Relaxed surfaces of Co3GaNi2 (C2/m)

Miller indices refer to the conventional cell with roughly a = 8.7 Å, b = 5.0 Å, c = 6.2 Å, beta = 90.2°. A slab's termination, or an adsorbate's site, needn't be the most stable one. Unless it was free, the lattice is the bulk crystal's, which may come from another functional.

A (001) slab (12 Co, 4 Ga and 8 Ni atoms, net moment 24.9 μB), relaxed in r2SCAN:
24
Lattice="5.0255 0 0 2.5128 4.3108 0 0 0 24.3305" pbc="T T F"
Ga 5.026 1.348 6.839
Ni 3.765 3.491 7.098
Ni 6.287 3.491 7.098
Co 2.513 1.333 7.188
Co 1.23 2.022 9.075
Co 3.796 2.022 9.075
Co 2.513 4.211 9.062
Co 5.026 4.172 9.103
Ni 1.274 0.563 11.129
Ni 3.752 0.563 11.129
Co 5.026 2.734 11.086
Ga 2.513 2.727 11.15
Co 2.513 1.19 13.245
Ga 5.026 1.197 13.18
Ni 3.786 3.361 13.202
Ni 6.265 3.361 13.202
Co 5.026 4.063 15.227
Co 1.283 1.902 15.256
Co 3.743 1.902 15.256
Co 2.513 4.024 15.268
Co 5.026 2.591 17.143
Ni 1.252 0.433 17.233
Ni 3.774 0.433 17.233
Ga 2.513 2.576 17.492

A (22-1) slab (36 Co, 12 Ga and 24 Ni atoms, net moment 74.9 μB), relaxed in r2SCAN:
72
Lattice="4.9897 0 0 -2.3079 13.0949 0 0 0 24.2577" pbc="T T F"
Ga 1.384 8.043 6.832
Ga 3.858 3.573 6.85
Co 1.468 12.391 6.994
Ni 0.053 1.411 7.081
Co 2.553 1.37 7.053
Ni 1.354 3.605 7.069
Co 2.598 5.809 7.123
Ni -1.119 8.024 7.068
Ni 0.215 10.195 7.119
Co 2.717 10.251 7.051
Co -1.021 12.363 7.128
Co 0.124 5.813 7.16
Co 2.61 4.428 9.029
Co 0.094 8.643 9.049
Ni 2.592 8.717 9.029
Co 0.211 13.09 9.04
Ga 1.274 2.19 9.066
Ni 3.749 2.204 9.064
Ni 0.058 4.369 9.079
Co 1.339 6.589 9.064
Co 3.828 6.574 9.078
Ni -1.082 10.922 9.072
Ga 1.417 10.889 9.12
Co 2.667 13.089 9.064
Co 1.217 0.74 11.126
Co 3.716 0.745 11.102
Co -0.018 2.855 11.113
Ni 2.501 2.914 11.081
Ga 1.31 5.076 11.12
Ni 3.808 5.112 11.088
Co 0.077 7.288 11.109
Co 2.573 7.282 11.119
Ni 1.329 9.449 11.11
Ga -1.158 9.496 11.074
Co 0.161 11.734 11.106
Ni 2.629 11.669 11.144
Co -0.037 1.483 13.148
Co 2.457 1.49 13.138
Ga 3.719 3.695 13.137
Co 0.058 5.917 13.145
Co -1.177 8.032 13.132
Ni 0.092 10.198 13.114
Ni 1.392 12.417 13.148
Ni 1.221 3.659 13.17
Ni 2.529 5.857 13.176
Co 1.313 8.027 13.156
Co 2.56 10.132 13.151
Ga -1.11 12.37 13.184
Ga 1.304 10.977 15.137
Ni 2.437 0.054 15.228
Co 4.935 0.129 15.209
Co 1.201 2.197 15.18
Co 3.69 2.182 15.194
Co 2.42 4.343 15.229
Ni -0.019 4.402 15.179
Ni 1.28 6.567 15.194
Ga 3.755 6.581 15.191
Co 0.054 8.777 15.194
Co 2.51 8.776 15.218
Ni -1.187 10.945 15.185
Co -0.084 2.958 17.098
Co 2.431 2.962 17.135
Co -1.248 9.503 17.13
Ni 2.506 11.671 17.139
Ni 1.159 0.748 17.189
Ni 3.675 5.166 17.189
Ni -0.013 7.36 17.177
Co 2.476 7.401 17.205
Co 0.004 11.615 17.207
Co 1.253 9.475 17.263
Ga 3.645 0.728 17.426
Ga 1.171 5.198 17.407

A (401) slab (36 Co, 12 Ga and 24 Ni atoms, net moment 74.5 μB), relaxed in r2SCAN:
72
Lattice="5.0255 0 0 2.5128 12.9578 0 0 0 24.356" pbc="T T F"
Ga 2.513 0.154 6.857
Ga 2.513 8.688 6.887
Co 5.026 0.034 7.052
Ni 1.254 2.262 7.118
Ni 3.772 2.262 7.118
Ni 3.785 6.577 7.092
Ni 6.266 6.577 7.092
Co 5.026 8.771 7.127
Co 2.513 4.403 7.162
Co 5.026 4.42 7.173
Co 3.763 10.91 7.16
Co 6.288 10.91 7.16
Ga 5.026 1.589 9.13
Co 2.513 1.677 9.144
Co 1.259 3.772 9.119
Co 3.767 3.772 9.119
Co 5.026 5.87 9.053
Ga 2.513 5.975 9.118
Ni 3.774 8.123 9.1
Ni 6.277 8.123 9.1
Co 2.513 10.233 9.086
Co 5.026 10.251 9.14
Ni 3.805 12.434 9.073
Ni 6.246 12.434 9.073
Ga 5.026 7.395 11.139
Co 5.026 11.695 11.102
Ga 2.513 11.78 11.128
Ni 1.277 0.949 11.168
Ni 3.748 0.949 11.168
Co 2.513 3.107 11.16
Co 5.026 3.114 11.175
Ni 1.277 5.265 11.15
Ni 3.749 5.265 11.15
Co 2.513 7.495 11.184
Co 3.771 9.593 11.153
Co 6.28 9.593 11.153
Ga 2.513 0.241 13.228
Co 1.255 2.428 13.203
Co 3.771 2.428 13.203
Co 2.513 4.526 13.172
Ga 5.026 4.626 13.217
Ni 3.749 6.756 13.206
Ni 6.302 6.756 13.206
Co 2.513 8.914 13.196
Co 5.026 8.907 13.181
Ni 3.748 11.072 13.188
Ni 6.303 11.072 13.188
Co 5.026 0.326 13.253
Co 5.026 1.77 15.216
Ga 2.513 6.047 15.238
Co 3.767 8.249 15.237
Co 6.284 8.249 15.237
Co 2.513 10.344 15.212
Ga 5.026 10.433 15.226
Co 2.513 1.788 15.27
Ni 1.251 3.898 15.256
Ni 3.774 3.898 15.256
Co 5.026 6.151 15.303
Ni 3.733 12.545 15.283
Ni 6.318 12.545 15.283
Co 1.262 1.111 17.196
Co 3.763 1.111 17.196
Co 5.026 3.25 17.229
Co 2.513 7.618 17.194
Co 5.026 7.601 17.183
Ni 3.772 9.76 17.238
Ni 6.279 9.76 17.238
Ni 1.24 5.445 17.264
Ni 3.785 5.445 17.264
Co 5.026 11.987 17.304
Ga 2.513 3.333 17.469
Ga 2.513 11.867 17.499
